Relaxed crystal structures

Hf4IrAg (P4/mmm), relaxed in r2SCAN:
{"group": "P4/mmm", "cell": {"a": 3.232, "c": 11.274}, "sites": [["Hf", "2g", 0, 0, 0.3277], ["Hf", "2h", 0.5, 0.5, 0.1479], ["Ir", "1a", 0, 0, 0], ["Ag", "1d", 0.5, 0.5, 0.5]]}

Hf3GaC (Cmcm), relaxed in r2SCAN:
{"group": "Cmcm", "cell": {"a": 3.366, "b": 11.342, "c": 8.88}, "sites": [["Hf", "4c", 0, 0.0477, 0.25], ["Hf", "8f", 0, 0.371, 0.046], ["Ga", "4c", 0, 0.748, 0.25], ["C", "4a", 0, 0, 0]]}

HfTaRe (Imma), relaxed in r2SCAN:
{"group": "Imma", "cell": {"a": 5.312, "b": 5.521, "c": 7.539}, "sites": [["Hf", "4e", 0, 0.25, 0.6222], ["Ta", "4a", 0, 0, 0], ["Re", "4c", 0.25, 0.25, 0.25]]}

HfTaRe (P4/nmm), relaxed in r2SCAN:
{"group": "P4/nmm", "origin": 2, "cell": {"a": 3.239, "c": 10.279}, "sites": [["Hf", "2c", 0.25, 0.25, 0.1072], ["Re", "2c", 0.25, 0.25, 0.7345], ["Ta", "2c", 0.25, 0.25, 0.4133]]}

HfVSi (I4/mmm), no spin, relaxed in r2SCAN:
{"group": "I4/mmm", "cell": {"a": 3.661, "c": 14.2}, "sites": [["Hf", "4e", 0, 0, 0.3227], ["V", "4c", 0, 0.5, 0], ["Si", "4e", 0, 0, 0.1266]]}
